Relaxed structures: Pnma BaBr2(100) on P3221 SiO2(01-11)

2 cells of BaBr2(100) on 3 of SiO2(01-11), with [001] along [10-1-1]; the film is strained by +4.4% and −2.3% in the plane and −0.9% along its normal. The learned potential PET-MAD placed the film on the substrate, for up to three pairs of terminations. DFT then relaxed up to 6 Å on each side of the interface, with the rest of the substrate held and the rest of the film rigid, and the same atoms of each slab alone.

The interface (20 Ba, 40 Br, 108 O and 54 Si atoms), relaxed in r2SCAN+rVV10:
222
Lattice="7.311 6.8404 0 -7.311 6.8404 0 0 0 53.76" pbc="T T F"
O -1.329 5.478 7.131
O 3.545 5.478 7.131
O 1.108 12.318 7.131
O -3.066 3.472 7.93
O 1.808 3.472 7.93
O -0.629 10.313 7.93
Si -2.143 4.816 8.245
Si 2.731 4.816 8.245
Si 0.294 11.656 8.245
O -0.113 1.616 8.395
O -2.55 8.456 8.395
O 2.324 8.456 8.395
Si 1.31 2.265 8.816
Si -1.127 9.106 8.816
Si 3.747 9.106 8.816
O -5.008 7.83 8.944
O -0.134 7.83 8.944
O 4.74 7.83 8.944
O -3.228 5.864 9.034
O 1.646 5.864 9.034
O -0.791 12.705 9.034
Si -3.504 7.403 9.101
Si 1.37 7.403 9.101
Si 6.244 7.403 9.101
O -1.294 4.306 9.603
O 3.58 4.306 9.603
O 1.143 11.146 9.603
O 1.1 2.708 10.376
O -1.337 9.549 10.376
O 3.537 9.549 10.376
O -0.722 0.84 11.046
O -3.159 7.68 11.046
O 1.715 7.68 11.046
Si -1.28 4.703 11.134
Si 3.594 4.703 11.134
Si 1.157 11.543 11.134
O -5.162 5.973 11.418
O -0.288 5.973 11.418
O 4.586 5.973 11.418
Si 0.173 2.236 11.568
Si -2.264 9.077 11.568
Si 2.61 9.077 11.568
O -2.695 5.136 11.769
O 2.179 5.136 11.769
O -0.258 11.976 11.769
O -0.857 3.386 11.997
Si -3.714 6.329 11.989
Si 1.16 6.329 11.989
Si 6.034 6.329 11.989
O -3.294 10.226 11.997
O 1.58 10.226 11.997
O 1.107 1.922 12.824
O -1.33 8.762 12.824
O 3.544 8.762 12.824
O -3.767 6.646 13.564
O 1.107 6.646 13.564
O 5.981 6.646 13.564
Si 1.132 2.183 14.419
Si -1.305 9.024 14.419
Si 3.569 9.024 14.419
O -0.762 5.115 14.568
O 4.112 5.115 14.568
O 1.675 11.955 14.568
O -2.782 3.445 14.74
O 2.092 3.444 14.74
O -0.345 10.285 14.74
Si -4.701 6.402 14.855
Si 0.173 6.402 14.855
Si 5.047 6.402 14.855
O -0.345 2.519 14.97
O -2.782 9.36 14.97
O 2.092 9.36 14.97
O -5.636 7.689 15.142
O -0.762 7.689 15.142
O 4.112 7.689 15.142
Si -1.305 3.78 15.29
Si 3.569 3.78 15.29
Si 1.132 10.621 15.29
O -3.767 6.158 16.145
O 1.107 6.158 16.145
O 5.981 6.158 16.145
O -1.33 4.042 16.886
O 3.544 4.042 16.886
O 1.107 10.882 16.886
Si -3.742 6.419 17.741
Si 1.132 6.419 17.741
Si 6.006 6.419 17.741
O 1.675 2.51 17.889
O -0.762 9.351 17.889
O 4.112 9.351 17.889
O -0.345 0.84 18.061
O -2.782 7.68 18.061
O 2.092 7.68 18.061
Si -2.264 3.797 18.177
Si 2.61 3.797 18.177
Si 0.173 10.638 18.177
O -5.219 6.755 18.291
O -0.345 6.755 18.291
O 4.529 6.755 18.291
O -3.199 5.085 18.464
O 1.675 5.085 18.464
O -0.762 11.925 18.464
Si 1.132 1.176 18.612
Si -1.305 8.016 18.612
Si 3.569 8.016 18.612
O -1.33 3.553 19.467
O 3.544 3.553 19.467
O 1.107 10.393 19.467
O 1.107 1.437 20.207
O -1.33 8.277 20.207
O 3.544 8.277 20.207
Si -1.29 3.803 21.069
Si 3.553 3.797 21.068
O 1.664 6.743 21.113
Si 1.161 10.644 21.073
O -3.131 6.696 21.284
O 6.477 6.708 21.255
O -5.167 5.043 21.4
O -0.345 5.074 21.382
Si 0.143 1.135 21.463
O 4.549 5 21.467
Si -2.262 8.036 21.5
Si 2.61 7.999 21.475
O 2.077 4.157 21.599
O -2.752 4.111 21.676
O -0.298 10.985 21.672
O -0.734 2.458 21.79
O -3.274 9.268 21.77
O 1.707 9.303 21.806
Si 1.136 5.438 21.906
Si -3.71 5.376 22.013
Si -1.3 12.206 22.044
O -6.217 7.611 22.712
O 3.603 7.668 22.712
O -1.296 7.944 22.786
O 1.172 5.821 23.467
O -3.757 5.651 23.603
O -1.311 12.42 23.655
Si 1.161 1.14 24.265
O -0.587 4.196 24.329
Si 3.688 8.021 24.276
O 2.089 2.466 24.373
Si -1.282 8.07 24.388
O 4.605 9.36 24.483
O 3.963 4.272 24.571
O 1.651 11.056 24.619
O -0.301 1.555 24.837
Si 0.316 5.512 24.82
O 2.19 8.4 24.76
O -0.288 9.285 24.83
Si -1.214 2.875 24.931
Si 5.097 5.399 25.023
Si -4.616 5.455 24.982
O -0.805 6.688 25.004
O -2.746 8.509 24.957
Si -3.833 9.686 25.044
O -5.577 6.782 25.145
Si 1.238 9.625 25.149
O 4.258 6.816 25.167
O 1.2 5.353 26.106
O -3.816 5.202 26.299
O -1.559 11.803 26.389
Br -1.231 3.347 27.127
Br 2.893 2.845 27.282
Br 1.524 9.579 27.406
Ba 1.874 6.29 28.249
Br -1.201 7.176 28.182
Ba -1.492 10.32 28.47
Ba -3.473 5.048 28.684
Ba 0.251 1.47 29.123
Br 4.302 8.479 29.561
Br 0.743 12.186 29.65
Br 0.127 4.434 30.481
Br -3.977 8.042 30.498
Br 4.102 5.06 30.806
Br 0.588 8.727 31.128
Br -3.766 4.491 31.981
Br -0.208 1.063 32.175
Ba 2.184 3.133 32.828
Ba -1.472 6.553 32.828
Ba 4.013 8.262 32.864
Ba 0.358 11.682 32.864
Br 1.665 6.189 33.696
Br -1.99 9.609 33.696
Br -1.297 3.478 34.668
Br -4.952 6.898 34.668
Br 5.452 6.209 35.105
Br 1.796 9.629 35.105
Br 2.485 3.501 36.079
Br -1.171 6.922 36.079
Ba 0.141 1.424 36.914
Ba -3.514 4.845 36.914
Ba 1.967 6.556 36.946
Ba -1.688 9.976 36.946
Br 4.312 8.632 37.781
Br 0.657 12.053 37.781
Br -0.034 4.5 38.755
Br -3.689 7.921 38.755
Br 4.183 5.187 39.192
Br 0.528 8.607 39.192
Br -0.16 1.057 40.163
Br -3.816 4.477 40.163
Ba 2.184 3.133 40.996
Ba -1.472 6.553 40.996
Ba 4.013 8.262 41.032
Ba 0.358 11.682 41.032
Br 1.656 6.22 41.832
Br -2 9.64 41.832
Br -1.351 3.459 42.88
Br -5.007 6.879 42.88
Br 5.449 6.239 43.386
Br 1.793 9.659 43.386
Br 2.489 3.639 44.219
Br -1.167 7.059 44.219
Ba 1.866 6.633 45.022
Ba -1.79 10.054 45.022
Ba 0.205 1.457 45.3
Ba -3.451 4.877 45.3
Br 4.205 8.527 46.308
Br 0.549 11.947 46.308
Br -0.251 4.473 46.61
Br -3.907 7.893 46.61

The strained slab of Pnma BaBr2(100) alone (20 Ba and 40 Br atoms), relaxed in r2SCAN+rVV10:
60
Lattice="7.311 6.8404 0 -7.311 6.8404 0 0 0 33.6" pbc="T T F"
Br -1.272 3.2 6.862
Br 1.366 9.37 7.378
Br 2.782 3.717 7.732
Br -1.443 6.832 8.036
Ba -3.583 4.414 8.667
Ba 1.736 6.564 8.88
Ba 0.397 1.784 9.034
Ba -1.615 9.854 9.004
Br 0.582 12.274 9.504
Br 4.384 8.323 9.733
Br -3.821 8.003 10.719
Br 0.024 4.511 10.789
Br 4.215 5.085 11.229
Br 0.534 8.632 11.25
Br -3.823 4.439 11.984
Br -0.169 1.046 12.196
Ba 2.181 3.111 12.981
Ba -1.474 6.531 12.981
Ba 4.011 8.24 13.017
Ba 0.355 11.66 13.017
Br 1.663 6.167 13.848
Br -1.993 9.587 13.848
Br -1.299 3.456 14.82
Br -4.955 6.876 14.82
Br 5.449 6.187 15.258
Br 1.793 9.607 15.258
Br 2.482 3.479 16.232
Br -1.174 6.9 16.232
Ba 0.139 1.402 17.067
Ba -3.517 4.823 17.067
Ba 1.964 6.534 17.098
Ba -1.691 9.954 17.098
Br 4.31 8.61 17.933
Br 0.654 12.031 17.933
Br -0.036 4.479 18.907
Br -3.692 7.899 18.907
Br 4.18 5.165 19.345
Br 0.525 8.585 19.345
Br -0.163 1.035 20.316
Br -3.818 4.455 20.316
Ba 2.181 3.111 21.149
Ba -1.474 6.531 21.149
Ba 4.011 8.24 21.185
Ba 0.355 11.66 21.185
Br 1.653 6.198 21.984
Br -2.002 9.618 21.984
Br -1.354 3.437 23.033
Br -5.01 6.857 23.033
Br 5.446 6.217 23.539
Br 1.79 9.637 23.539
Br 2.486 3.617 24.372
Br -1.17 7.037 24.372
Ba 1.863 6.612 25.175
Ba -1.793 10.032 25.175
Ba 0.202 1.435 25.453
Ba -3.454 4.855 25.453
Br 4.202 8.505 26.461
Br 0.547 11.925 26.461
Br -0.254 4.451 26.763
Br -3.91 7.871 26.763

The interface (20 Ba, 40 Br, 108 O and 54 Si atoms), relaxed in r2SCAN+rVV10:
222
Lattice="7.311 6.8404 0 -7.311 6.8404 0 0 0 53.76" pbc="T T F"
O -1.329 5.478 6.938
O 3.545 5.478 6.938
O 1.108 12.318 6.938
O -3.066 3.472 7.737
O 1.808 3.472 7.737
O -0.629 10.313 7.737
Si -2.143 4.816 8.052
Si 2.731 4.816 8.052
Si 0.294 11.656 8.052
O -0.113 1.616 8.202
O -2.55 8.456 8.202
O 2.324 8.456 8.202
Si 1.31 2.265 8.622
Si -1.127 9.106 8.622
Si 3.747 9.106 8.622
O -3.228 5.864 8.841
O 1.646 5.864 8.841
O -5.008 7.83 8.751
O -0.134 7.83 8.751
O 4.74 7.83 8.751
O -0.791 12.705 8.841
Si -3.504 7.403 8.907
Si 1.37 7.403 8.907
Si 6.244 7.403 8.907
O -1.294 4.306 9.41
O 3.58 4.306 9.41
O 1.143 11.146 9.41
O 1.1 2.708 10.183
O -1.337 9.549 10.183
O 3.537 9.549 10.183
O -0.722 0.84 10.853
Si -1.28 4.703 10.941
Si 3.594 4.703 10.941
O -3.159 7.68 10.853
O 1.715 7.68 10.853
Si 1.157 11.543 10.941
O -5.162 5.973 11.225
O -0.288 5.973 11.225
O 4.586 5.973 11.225
Si 0.173 2.236 11.375
Si -2.264 9.077 11.375
Si 2.61 9.077 11.375
O -2.695 5.136 11.576
O 2.179 5.136 11.576
O -0.258 11.976 11.576
O -0.857 3.386 11.804
Si -3.714 6.329 11.795
Si 1.16 6.329 11.795
Si 6.034 6.329 11.795
O -3.294 10.226 11.804
O 1.58 10.226 11.804
O 1.107 1.922 12.631
O -1.33 8.762 12.631
O 3.544 8.762 12.631
O -3.767 6.646 13.371
O 1.107 6.646 13.371
O 5.981 6.646 13.371
Si 1.132 2.183 14.226
Si -1.305 9.024 14.226
Si 3.569 9.024 14.226
O -0.762 5.115 14.374
O 4.112 5.115 14.374
O 1.675 11.955 14.374
O -2.782 3.445 14.547
O 2.092 3.444 14.547
O -0.345 10.285 14.547
Si -4.701 6.402 14.662
Si 0.173 6.402 14.662
Si 5.047 6.402 14.662
O -0.345 2.519 14.777
O -2.782 9.36 14.777
O 2.092 9.36 14.777
O -5.636 7.689 14.949
O -0.762 7.689 14.949
O 4.112 7.689 14.949
Si -1.305 3.78 15.097
Si 3.569 3.78 15.097
Si 1.132 10.621 15.097
O -3.767 6.158 15.952
O 1.107 6.158 15.952
O 5.981 6.158 15.952
O -1.33 4.042 16.693
O 3.544 4.042 16.693
O 1.107 10.882 16.693
Si -3.742 6.419 17.548
Si 1.132 6.419 17.548
Si 6.006 6.419 17.548
O 1.675 2.51 17.696
O -0.762 9.351 17.696
O 4.112 9.351 17.696
O -0.345 0.84 17.868
O -2.782 7.68 17.868
O 2.092 7.68 17.868
Si -2.264 3.797 17.983
Si 2.61 3.797 17.983
Si 0.173 10.638 17.983
O -5.219 6.755 18.098
O -0.345 6.755 18.098
O 4.529 6.755 18.098
O -3.199 5.085 18.27
O 1.675 5.085 18.27
O -0.762 11.925 18.27
Si 1.132 1.176 18.419
Si -1.305 8.016 18.419
Si 3.569 8.016 18.419
O -1.33 3.553 19.274
O 3.544 3.553 19.274
O 1.107 10.393 19.274
O 1.107 1.437 20.014
O -1.33 8.277 20.014
O 3.544 8.277 20.014
Si -1.299 3.802 20.874
Si 3.549 3.828 20.874
O 6.499 6.716 20.949
Si 1.168 10.652 20.873
O -3.165 6.724 21.037
O 1.615 6.763 21.066
O 4.558 5.036 21.217
O -5.186 5.069 21.216
O -0.358 5.06 21.239
Si 0.136 1.14 21.264
Si -2.281 8.048 21.291
Si 2.615 8.006 21.294
O -2.776 4.124 21.434
O -0.311 10.973 21.427
O 2.091 4.199 21.455
O -0.735 2.463 21.593
O -3.262 9.301 21.576
O 1.738 9.33 21.622
Si -3.711 5.401 21.786
Si 1.101 5.429 21.83
Si -1.278 12.23 21.759
O 3.638 7.656 22.492
O -6.295 7.595 22.561
O -1.339 7.908 22.59
O -3.688 5.697 23.372
O 1.026 5.697 23.418
O -1.214 12.509 23.351
O -2.454 2.537 24.048
O 2.214 2.501 24.004
Si 3.85 8.088 24.018
Si 1.263 1.192 24.078
O 3.989 4.425 24.127
Si -1.253 8.151 24.172
O 1.706 11.165 24.426
O -0.124 9.281 24.464
O 2.416 8.563 24.586
Si 5.181 5.443 24.692
Si -3.773 9.865 24.709
Si -4.498 5.509 24.78
O -2.638 8.734 24.8
O -0.09 1.636 24.854
O -0.529 4.242 24.914
Si 0.299 5.676 24.892
O -0.909 6.785 24.905
O 4.422 6.889 24.917
Si 1.345 9.699 24.899
Si -1.184 2.815 24.987
O -5.4 6.879 24.978
O -1.472 11.685 25.988
O -3.671 5.203 26.069
O 1.26 5.932 26.099
Br 2.816 3.37 26.839
Br -2.035 2.34 27.013
Br 1.455 9.667 27.181
Ba -1.49 10.404 28.188
Ba 2.136 6.556 28.297
Ba 0.692 1.278 28.444
Ba -3.249 4.92 28.472
Br 5.369 6.466 29.003
Br -0.12 4.449 29.162
Br -3.521 7.979 29.22
Br 1.068 12.002 29.885
Br 3.712 9.009 30.252
Br -0.042 8.11 30.447
Br 3.208 4.469 30.846
Br 0.519 1.832 31.574
Br -3.043 5.413 31.759
Ba 0.001 5.017 32.494
Ba 5.486 6.726 32.458
Ba -3.655 8.437 32.494
Ba 1.83 10.146 32.458
Br 2.349 7.091 33.326
Br -1.307 10.511 33.326
Br -2 2.961 34.298
Br -5.656 6.381 34.298
Br 2.218 3.65 34.735
Br -1.437 7.07 34.735
Br 5.185 6.358 35.709
Br 1.53 9.778 35.709
Ba 0.217 1.594 36.544
Ba -3.438 5.014 36.544
Ba 2.047 6.723 36.576
Ba -1.608 10.143 36.576
Br -0.298 4.647 37.411
Br -3.954 8.067 37.411
Br 4.048 8.779 38.385
Br 0.392 12.199 38.385
Br 3.487 4.672 38.822
Br -0.169 8.092 38.822
Br 0.519 1.962 39.793
Br -3.137 5.382 39.793
Ba 5.486 6.726 40.627
Ba 1.83 10.146 40.627
Ba 0.001 5.017 40.663
Ba -3.655 8.437 40.663
Br 2.341 7.087 41.58
Br -1.315 10.508 41.58
Br -1.961 2.956 42.392
Br -5.617 6.377 42.392
Br 2.219 3.624 42.921
Br -1.437 7.044 42.921
Br 5.257 6.409 43.987
Br 1.601 9.829 43.987
Ba 0.303 1.625 44.547
Ba -3.353 5.045 44.547
Ba 1.816 6.549 44.933
Ba -1.84 9.969 44.933
Br -0.597 4.297 45.941
Br -4.253 7.717 45.941
Br 3.551 4.767 46.817
Br -0.104 8.188 46.817

The strained slab of Pnma BaBr2(100) alone (20 Ba and 40 Br atoms), relaxed in r2SCAN+rVV10:
60
Lattice="7.311 6.8404 0 -7.311 6.8404 0 0 0 33.6" pbc="T T F"
Br -2.029 3.232 6.543
Br 2.646 3.896 7.087
Br 1.233 9.57 7.43
Br 5.455 6.424 7.71
Ba 0.277 2.007 8.374
Ba 2.278 6.716 8.584
Ba -3.689 4.667 8.732
Ba -1.691 10.263 8.725
Br -3.904 7.853 9.222
Br -0.374 4.949 9.428
Br 0.5 12.11 10.431
Br 3.974 8.771 10.493
Br -0.217 8.181 10.947
Br 3.475 4.654 10.959
Br 0.507 1.997 11.694
Br -3.144 5.395 11.895
Ba -0.01 5.042 12.734
Ba 5.475 6.75 12.698
Ba -3.666 8.462 12.734
Ba 1.819 10.171 12.698
Br 2.338 7.115 13.566
Br -1.318 10.535 13.566
Br -2.011 2.985 14.538
Br -5.667 6.405 14.538
Br 2.207 3.675 14.975
Br -1.449 7.095 14.975
Br 5.174 6.382 15.949
Br 1.518 9.802 15.949
Ba 0.206 1.619 16.784
Ba -3.449 5.039 16.784
Ba 2.036 6.748 16.816
Ba -1.62 10.168 16.816
Br -0.309 4.671 17.651
Br -3.965 8.091 17.651
Br 4.037 8.803 18.625
Br 0.381 12.223 18.625
Br 3.476 4.697 19.062
Br -0.18 8.117 19.062
Br 0.507 1.986 20.033
Br -3.148 5.406 20.033
Ba -0.01 5.042 20.902
Ba 5.475 6.75 20.866
Ba -3.666 8.462 20.902
Ba 1.819 10.171 20.866
Br 2.33 7.112 21.82
Br -1.326 10.532 21.82
Br -1.973 2.981 22.631
Br -5.628 6.401 22.631
Br 2.207 3.648 23.161
Br -1.448 7.068 23.161
Br 5.246 6.434 24.226
Br 1.59 9.854 24.226
Ba 0.292 1.65 24.787
Ba -3.364 5.07 24.787
Ba 1.804 6.573 25.172
Ba -1.851 9.993 25.172
Br -0.608 4.321 26.18
Br -4.264 7.742 26.18
Br 3.54 4.792 27.057
Br -0.115 8.212 27.057
